Relaxed structures: I4/mmm Ba4Sb2O(101) on Fm-3m KI(100)

3 cells of Ba4Sb2O(101) on 6 of KI(100), with [1-1-1] along [011]; the film is strained by +2.2% and −3.4% in the plane and +0.5% along its normal. The learned potential PET-MAD placed the film on the substrate, for up to three pairs of terminations. DFT then relaxed up to 6 Å on each side of the interface, with the rest of the substrate held and the rest of the film rigid, and the same atoms of each slab alone.

The interface (60 Ba, 36 I, 36 K, 15 O and 30 Sb atoms), relaxed in r2SCAN+rVV10:
177
Lattice="-9.9177 0 0 -4.9589 -14.8766 0 0 0 57.6" pbc="T T F"
K -12.395 -12.395 6.69
K -7.436 -12.395 6.69
I -9.916 -9.917 6.656
I -4.957 -9.917 6.656
K -12.395 -7.436 6.69
K -7.436 -7.436 6.69
I -9.916 -4.958 6.656
I -4.957 -4.958 6.656
K -7.436 -2.477 6.69
K -2.477 -2.477 6.69
I -9.916 0.001 6.656
I -4.957 0.001 6.656
K -14.865 -14.867 10.162
K -9.906 -14.867 10.162
I -12.4 -12.396 10.178
I -7.442 -12.396 10.178
K -9.906 -9.908 10.162
K -4.947 -9.908 10.162
I -7.442 -7.437 10.178
I -2.483 -7.437 10.178
K -9.906 -4.949 10.162
K -4.947 -4.949 10.162
I -7.442 -2.478 10.178
I -2.483 -2.478 10.178
K -12.397 -12.397 13.675
K -7.438 -12.397 13.675
I -9.918 -9.918 13.675
I -4.959 -9.918 13.675
K -7.438 -7.438 13.675
K -2.479 -7.438 13.675
I -9.918 -4.959 13.675
I -4.959 -4.959 13.675
K -7.438 -2.479 13.675
K -2.479 -2.479 13.675
I -4.959 0 13.675
I 0 0 13.675
I -12.397 -12.397 17.182
I -7.438 -12.397 17.182
K -9.918 -9.918 17.182
K -4.959 -9.918 17.182
I -7.438 -7.438 17.182
I -2.479 -7.438 17.182
K -9.918 -4.959 17.182
K -4.959 -4.959 17.182
I -7.438 -2.479 17.182
I -2.479 -2.479 17.182
K -4.959 0 17.182
K 0 0 17.182
I -9.975 -9.995 20.539
K -7.539 -7.483 20.549
K -7.53 -12.412 20.587
I -4.968 -9.944 20.612
K -7.544 -2.444 20.633
I -5.042 -14.807 20.698
K -12.364 -12.477 20.678
I -9.926 -4.964 20.683
K -2.419 -2.546 20.746
I -4.908 -0.099 20.748
K -12.344 -7.46 20.771
I -5.007 -4.987 20.798
K -5.363 -10.549 23.836
I -8.345 -7.923 23.785
I -11.648 -12.009 24.094
I -7.747 -2.073 24.06
K -6.013 -5.17 24.166
K -4.701 -0.184 24.236
I -6.519 -13.451 25.145
I -3.116 -3.241 25.124
I -4.155 -7.843 25.232
K -11.035 -9.009 26.055
K -9.873 -4.026 26.224
K -13.264 -14.094 26.322
Ba -9.371 -12.321 26.852
Ba -7.469 -7.524 26.985
Ba -6.031 -2.507 27.017
O -6.323 -5.08 27.138
O -4.797 -0.07 27.086
O -8.021 -10.088 27.295
Ba -2.507 -0.814 27.977
Ba -4.022 -5.766 28.065
Ba -5.8 -10.843 28.172
Sb -10.534 -6.527 28.745
Sb -12.295 -11.481 28.832
Sb -9.015 -1.596 28.864
Ba -10.902 -14.64 29.458
Ba -9.279 -9.712 29.495
Ba -7.559 -4.78 29.474
Sb -7.734 -12.934 30.222
Sb -4.393 -2.962 30.222
Sb -6.024 -7.95 30.254
Ba -14.36 -13.699 31.218
Ba -12.695 -8.733 31.198
Ba -11.024 -3.748 31.179
O -11.516 -14.494 32.045
Ba -10.692 -12.016 32.044
O -9.863 -9.535 32.045
Ba -9.039 -7.057 32.044
O -8.21 -4.576 32.045
Ba -7.386 -2.099 32.044
Ba -6.999 -10.335 32.903
Ba -5.346 -5.376 32.903
Ba -3.693 -0.418 32.903
Sb -3.758 -11.131 33.887
Sb -2.106 -6.172 33.887
Sb -0.453 -1.213 33.887
Ba -12.216 -14.307 34.579
Ba -10.563 -9.348 34.579
Ba -8.911 -4.389 34.579
Sb -9.099 -12.521 35.271
Sb -7.446 -7.562 35.271
Sb -5.793 -2.604 35.271
Ba -5.862 -13.314 36.254
Ba -4.209 -8.355 36.254
Ba -2.556 -3.396 36.254
O -12.909 -14.114 37.114
Ba -12.085 -11.636 37.113
O -11.256 -9.155 37.114
Ba -10.432 -6.678 37.113
O -9.603 -4.196 37.114
Ba -8.779 -1.719 37.113
Ba -8.392 -9.955 37.972
Ba -6.739 -4.997 37.972
Ba -5.086 -0.038 37.972
Sb -5.152 -10.751 38.956
Sb -3.499 -5.792 38.956
Sb -1.846 -0.833 38.956
Ba -13.609 -13.927 39.648
Ba -11.957 -8.968 39.648
Ba -10.303 -4.009 39.648
Sb -10.492 -12.141 40.34
Sb -8.839 -7.183 40.34
Sb -7.186 -2.224 40.34
Ba -7.255 -12.934 41.323
Ba -5.602 -7.975 41.323
Ba -3.949 -3.016 41.323
O -14.302 -13.734 42.184
Ba -13.478 -11.257 42.183
O -12.649 -8.775 42.184
Ba -11.825 -6.298 42.183
O -10.996 -3.816 42.184
Ba -10.172 -1.339 42.183
Ba -11.438 -14.534 43.041
Ba -9.785 -9.576 43.041
Ba -8.132 -4.617 43.041
Sb -6.544 -10.371 44.025
Sb -4.892 -5.412 44.025
Sb -3.239 -0.453 44.025
Ba -5.085 -13.547 44.717
Ba -3.432 -8.588 44.717
Ba -1.779 -3.629 44.717
Sb -11.885 -11.761 45.41
Sb -10.232 -6.803 45.41
Sb -8.579 -1.844 45.41
Ba -8.534 -12.537 46.462
Ba -6.881 -7.579 46.462
Ba -5.228 -2.62 46.462
Ba -4.96 -10.866 47.228
Ba -3.307 -5.907 47.228
Ba -1.654 -0.948 47.228
O -6.043 -13.269 47.341
O -4.39 -8.311 47.341
O -2.737 -3.352 47.341
Ba -12.679 -14.214 47.951
Ba -11.026 -9.255 47.951
Ba -9.373 -4.296 47.951
Sb -7.863 -10.013 49.253
Sb -6.21 -5.054 49.253
Sb -4.557 -0.095 49.253
Ba -6.195 -13.209 49.944
Ba -4.542 -8.25 49.944
Ba -2.889 -3.291 49.944
Sb -13.106 -11.435 50.084
Sb -11.453 -6.476 50.084
Sb -9.8 -1.517 50.084
Ba -10.092 -12.065 51.005
Ba -8.44 -7.107 51.005
Ba -6.787 -2.148 51.005

The strained slab of I4/mmm Ba4Sb2O(101) alone (60 Ba, 15 O and 30 Sb atoms), relaxed in r2SCAN+rVV10:
105
Lattice="-9.9177 0 0 -4.9589 -14.8766 0 0 0 38.4" pbc="T T F"
Ba -9.567 -12.445 7.186
Ba -7.914 -7.486 7.186
Ba -6.261 -2.527 7.186
O -8.03 -10.013 7.429
O -6.378 -5.054 7.429
O -4.724 -0.095 7.429
Ba -5.888 -10.807 8.424
Ba -4.234 -5.848 8.424
Ba -2.581 -0.889 8.424
Sb -12.412 -11.519 9.104
Sb -10.759 -6.56 9.104
Sb -9.106 -1.602 9.104
Ba -11.125 -14.691 9.642
Ba -9.472 -9.732 9.642
Ba -7.819 -4.774 9.643
Sb -7.856 -12.923 10.403
Sb -6.203 -7.964 10.403
Sb -4.55 -3.005 10.403
Ba -14.466 -13.714 11.423
Ba -12.813 -8.755 11.423
Ba -11.16 -3.797 11.423
O -11.641 -14.527 12.253
Ba -10.816 -12.05 12.252
O -9.988 -9.568 12.253
Ba -9.163 -7.091 12.252
O -8.335 -4.61 12.253
Ba -7.51 -2.132 12.252
Ba -7.123 -10.369 13.111
Ba -5.47 -5.41 13.111
Ba -3.817 -0.451 13.111
Sb -3.883 -11.165 14.095
Sb -2.23 -6.206 14.095
Sb -0.577 -1.247 14.095
Ba -12.341 -14.34 14.787
Ba -10.688 -9.381 14.787
Ba -9.035 -4.423 14.787
Sb -9.224 -12.555 15.479
Sb -7.571 -7.596 15.479
Sb -5.918 -2.637 15.479
Ba -5.986 -13.348 16.462
Ba -4.333 -8.389 16.462
Ba -2.68 -3.43 16.462
O -13.034 -14.147 17.323
Ba -12.209 -11.67 17.321
O -11.381 -9.188 17.323
Ba -10.556 -6.711 17.321
O -9.728 -4.23 17.323
Ba -8.903 -1.752 17.321
Ba -8.516 -9.989 18.18
Ba -6.863 -5.03 18.18
Ba -5.21 -0.071 18.18
Sb -5.276 -10.785 19.164
Sb -3.623 -5.826 19.164
Sb -1.97 -0.867 19.164
Ba -13.734 -13.96 19.856
Ba -12.081 -9.001 19.856
Ba -10.428 -4.043 19.856
Sb -10.617 -12.175 20.548
Sb -8.964 -7.216 20.548
Sb -7.311 -2.257 20.548
Ba -7.379 -12.968 21.531
Ba -5.726 -8.009 21.531
Ba -4.074 -3.05 21.531
O -14.427 -13.767 22.392
Ba -13.602 -11.29 22.391
O -12.774 -8.809 22.392
Ba -11.949 -6.331 22.391
O -11.121 -3.85 22.392
Ba -10.296 -1.372 22.391
Ba -11.562 -14.568 23.25
Ba -9.909 -9.609 23.25
Ba -8.256 -4.65 23.25
Sb -6.669 -10.405 24.233
Sb -5.016 -5.446 24.233
Sb -3.363 -0.487 24.233
Ba -5.209 -13.58 24.926
Ba -3.556 -8.622 24.926
Ba -1.903 -3.663 24.926
Sb -12.01 -11.795 25.618
Sb -10.357 -6.836 25.618
Sb -8.704 -1.877 25.618
Ba -8.658 -12.571 26.67
Ba -7.005 -7.612 26.67
Ba -5.352 -2.653 26.67
Ba -5.084 -10.9 27.437
Ba -3.431 -5.941 27.437
Ba -1.778 -0.982 27.437
O -6.167 -13.303 27.549
O -4.514 -8.344 27.549
O -2.861 -3.385 27.549
Ba -12.803 -14.248 28.159
Ba -11.15 -9.289 28.159
Ba -9.497 -4.33 28.159
Sb -7.987 -10.047 29.461
Sb -6.334 -5.088 29.461
Sb -4.681 -0.129 29.461
Ba -6.319 -13.242 30.152
Ba -4.666 -8.284 30.152
Ba -3.013 -3.325 30.152
Sb -13.23 -11.468 30.292
Sb -11.577 -6.51 30.292
Sb -9.924 -1.551 30.292
Ba -10.217 -12.099 31.213
Ba -8.564 -7.14 31.213
Ba -6.911 -2.181 31.213

The interface (60 Ba, 36 I, 36 K, 15 O and 30 Sb atoms), relaxed in r2SCAN+rVV10:
177
Lattice="-9.9177 0 0 -4.9589 -14.8766 0 0 0 57.6" pbc="T T F"
I -9.916 -9.917 6.517
I -4.957 -9.917 6.517
I -9.916 -4.958 6.517
I -4.957 -4.958 6.517
I -9.916 0.001 6.517
I -4.957 0.001 6.517
K -12.395 -12.395 6.551
K -7.436 -12.395 6.551
K -12.395 -7.436 6.551
K -7.436 -7.436 6.551
K -7.436 -2.477 6.551
K -2.477 -2.477 6.551
K -14.865 -14.867 10.023
K -9.906 -14.867 10.023
I -12.4 -12.396 10.039
I -7.442 -12.396 10.039
K -9.906 -9.908 10.023
K -4.947 -9.908 10.023
I -7.442 -7.437 10.039
I -2.483 -7.437 10.039
K -9.906 -4.949 10.023
K -4.947 -4.949 10.023
I -7.442 -2.478 10.039
I -2.483 -2.478 10.039
K -12.397 -12.397 13.536
K -7.438 -12.397 13.536
I -9.918 -9.918 13.536
I -4.959 -9.918 13.536
K -7.438 -7.438 13.536
K -2.479 -7.438 13.536
I -9.918 -4.959 13.536
I -4.959 -4.959 13.536
K -7.438 -2.479 13.536
K -2.479 -2.479 13.536
I -4.959 0 13.536
I 0 0 13.536
I -12.397 -12.397 17.043
I -7.438 -12.397 17.043
K -9.918 -9.918 17.043
K -4.959 -9.918 17.043
I -7.438 -7.438 17.043
I -2.479 -7.438 17.043
K -9.918 -4.959 17.043
K -4.959 -4.959 17.043
I -7.438 -2.479 17.043
I -2.479 -2.479 17.043
K -4.959 0 17.043
K 0 0 17.043
I -5.002 -0.006 20.439
K -7.441 -12.395 20.522
I -9.957 -9.918 20.462
K -7.417 -7.435 20.482
K -7.496 -2.507 20.541
K -2.441 -2.479 20.479
K -12.43 -12.407 20.615
K -2.513 -7.42 20.594
I -9.924 -5 20.572
I -4.954 -14.839 20.661
I -4.952 -9.927 20.707
I -4.961 -4.936 20.658
K -4.935 -0.271 23.75
K -10.05 -9.946 23.822
I -7.496 -7.371 23.903
I -2.356 -2.428 23.861
I -7.769 -12.335 23.979
K -10.013 -4.947 24.148
I -7.553 -2.499 24.077
I -12.257 -7.534 24.197
I -12.299 -12.553 24.442
K -4.99 -9.919 24.425
K -4.62 -5.042 24.353
K -5.238 -14.67 24.511
Ba -9.672 -13.175 27.07
Ba -8.073 -8.283 27.169
Ba -6.535 -3.28 27.285
Sb -3.436 -4.154 27.826
Sb -6.604 -14.035 27.856
Sb -5.029 -9.102 27.879
Ba -11.98 -7.314 28.02
Ba -13.516 -12.258 28.103
Ba -10.357 -2.355 28.106
Sb -10.259 -10.404 28.887
Sb -8.667 -5.456 28.911
Sb -6.913 -0.434 28.962
Ba -7.031 -11.258 30.079
Ba -5.412 -6.297 30.085
Ba -3.715 -1.304 30.079
O -13.859 -12.134 30.744
O -12.239 -7.181 30.72
O -10.618 -2.216 30.691
Ba -4.919 -14.572 30.796
Ba -3.289 -9.61 30.8
Ba -1.691 -4.669 30.776
Ba -11.305 -12.875 31.625
Ba -9.677 -7.92 31.599
Ba -8.015 -2.963 31.636
Sb -7.959 -13.664 32.653
Sb -6.306 -8.705 32.653
Sb -4.653 -3.746 32.653
Ba -4.846 -11.881 33.345
Ba -3.193 -6.922 33.345
Ba -1.54 -1.963 33.345
Sb -11.647 -10.096 34.037
Sb -9.994 -5.137 34.037
Sb -8.341 -0.178 34.037
Ba -8.409 -10.888 35.02
Ba -6.757 -5.929 35.02
Ba -5.104 -0.971 35.02
Ba -6.368 -14.17 35.879
O -5.539 -11.688 35.88
Ba -4.715 -9.211 35.879
O -3.886 -6.729 35.88
Ba -3.062 -4.252 35.879
O -2.233 -1.77 35.88
Ba -12.592 -12.489 36.738
Ba -10.939 -7.53 36.738
Ba -9.286 -2.571 36.738
Sb -9.352 -13.284 37.722
Sb -7.699 -8.325 37.722
Sb -6.046 -3.367 37.722
Ba -6.239 -11.501 38.414
Ba -4.586 -6.542 38.414
Ba -2.933 -1.583 38.414
Sb -14.693 -14.675 39.106
Sb -13.04 -9.716 39.106
Sb -11.387 -4.757 39.106
Ba -9.803 -10.508 40.089
Ba -8.15 -5.549 40.089
Ba -6.497 -0.591 40.089
Ba -7.761 -13.79 40.949
O -6.932 -11.308 40.95
Ba -6.108 -8.831 40.949
O -5.279 -6.349 40.95
Ba -4.455 -3.872 40.949
O -3.626 -1.39 40.95
Ba -4.067 -12.109 41.807
Ba -2.415 -7.15 41.807
Ba -0.762 -2.191 41.807
Sb -10.745 -12.904 42.791
Sb -9.092 -7.946 42.791
Sb -7.439 -2.987 42.791
Ba -7.632 -11.121 43.483
Ba -5.979 -6.162 43.483
Ba -4.326 -1.203 43.483
Sb -6.168 -14.295 44.176
Sb -4.515 -9.336 44.176
Sb -2.862 -4.377 44.176
Ba -11.195 -10.128 45.158
Ba -9.543 -5.17 45.158
Ba -7.89 -0.211 45.158
Ba -9.154 -13.41 46.018
O -8.325 -10.928 46.019
Ba -7.501 -8.451 46.018
O -6.672 -5.969 46.019
Ba -5.848 -3.492 46.018
O -5.019 -1.01 46.019
Ba -5.491 -11.751 46.843
Ba -3.838 -6.792 46.843
Ba -2.185 -1.833 46.843
Sb -12.121 -12.546 47.883
Sb -10.468 -7.587 47.883
Sb -8.815 -2.628 47.883
Ba -8.838 -10.767 48.623
Ba -7.185 -5.808 48.623
Ba -5.532 -0.849 48.623
Sb -7.547 -13.93 49.15
Sb -5.894 -8.971 49.15
Sb -4.241 -4.012 49.15
Ba -14.066 -14.673 49.887
Ba -12.413 -9.714 49.887
Ba -10.76 -4.755 49.887
O -10.265 -10.513 50.826
O -8.612 -5.554 50.826
O -6.959 -0.595 50.826
Ba -10.349 -13.019 51.082
Ba -8.696 -8.06 51.082
Ba -7.043 -3.101 51.082

The strained slab of I4/mmm Ba4Sb2O(101) alone (60 Ba, 15 O and 30 Sb atoms), relaxed in r2SCAN+rVV10:
105
Lattice="-9.9177 0 0 -4.9589 -14.8766 0 0 0 38.4" pbc="T T F"
Ba -9.751 -13.344 7.178
Ba -8.098 -8.384 7.179
Ba -6.444 -3.426 7.179
Sb -6.741 -14.003 8.089
Sb -5.088 -9.045 8.088
Sb -3.434 -4.086 8.087
Ba -13.649 -12.231 8.246
Ba -11.997 -7.272 8.245
Ba -10.343 -2.313 8.245
Sb -10.319 -10.452 8.926
Sb -8.665 -5.493 8.928
Sb -7.012 -0.535 8.927
Ba -7.145 -11.225 10.233
Ba -5.488 -6.267 10.233
Ba -3.835 -1.308 10.233
Ba -4.949 -14.572 10.948
O -13.796 -12.161 10.862
Ba -3.296 -9.613 10.947
O -12.148 -7.201 10.86
Ba -1.644 -4.653 10.947
O -10.495 -2.242 10.86
Ba -11.323 -12.89 11.718
Ba -9.67 -7.93 11.718
Ba -8.017 -2.972 11.718
Sb -7.95 -13.67 12.789
Sb -6.297 -8.711 12.789
Sb -4.644 -3.752 12.789
Ba -4.837 -11.886 13.481
Ba -3.184 -6.927 13.481
Ba -1.531 -1.969 13.481
Sb -11.638 -10.101 14.174
Sb -9.985 -5.142 14.174
Sb -8.332 -0.183 14.174
Ba -8.4 -10.894 15.156
Ba -6.747 -5.935 15.156
Ba -5.094 -0.976 15.156
Ba -6.358 -14.175 16.016
O -5.53 -11.693 16.017
Ba -4.705 -9.216 16.016
O -3.877 -6.735 16.017
Ba -3.052 -4.257 16.016
O -2.224 -1.776 16.017
Ba -12.583 -12.494 16.875
Ba -10.93 -7.535 16.875
Ba -9.277 -2.576 16.875
Sb -9.343 -13.29 17.858
Sb -7.69 -8.331 17.858
Sb -6.037 -3.372 17.858
Ba -6.23 -11.506 18.551
Ba -4.577 -6.548 18.551
Ba -2.924 -1.589 18.551
Sb -14.684 -14.68 19.243
Sb -13.03 -9.721 19.243
Sb -11.378 -4.762 19.243
Ba -9.793 -10.514 20.226
Ba -8.14 -5.555 20.226
Ba -6.487 -0.596 20.226
Ba -7.751 -13.795 21.085
O -6.923 -11.314 21.086
Ba -6.098 -8.836 21.085
O -5.27 -6.355 21.086
Ba -4.446 -3.877 21.085
O -3.617 -1.396 21.086
Ba -4.058 -12.114 21.944
Ba -2.405 -7.155 21.944
Ba -0.752 -2.196 21.944
Sb -10.736 -12.91 22.928
Sb -9.083 -7.951 22.928
Sb -7.43 -2.992 22.928
Ba -7.623 -11.126 23.62
Ba -5.97 -6.168 23.62
Ba -4.317 -1.209 23.62
Sb -6.159 -14.3 24.312
Sb -4.506 -9.341 24.312
Sb -2.853 -4.382 24.312
Ba -11.186 -10.134 25.295
Ba -9.533 -5.175 25.295
Ba -7.88 -0.216 25.295
Ba -9.144 -13.415 26.155
O -8.316 -10.934 26.156
Ba -7.492 -8.456 26.155
O -6.663 -5.975 26.156
Ba -5.838 -3.497 26.155
O -5.01 -1.016 26.156
Ba -5.482 -11.756 26.979
Ba -3.829 -6.797 26.979
Ba -2.176 -1.839 26.979
Sb -12.112 -12.551 28.02
Sb -10.459 -7.592 28.02
Sb -8.806 -2.633 28.02
Ba -8.829 -10.772 28.759
Ba -7.176 -5.813 28.759
Ba -5.523 -0.854 28.759
Sb -7.538 -13.935 29.286
Sb -5.885 -8.976 29.286
Sb -4.232 -4.017 29.286
Ba -14.056 -14.678 30.024
Ba -12.403 -9.719 30.024
Ba -10.751 -4.761 30.024
O -10.255 -10.518 30.963
O -8.603 -5.559 30.963
O -6.95 -0.6 30.963
Ba -10.34 -13.024 31.219
Ba -8.687 -8.065 31.219
Ba -7.034 -3.106 31.219
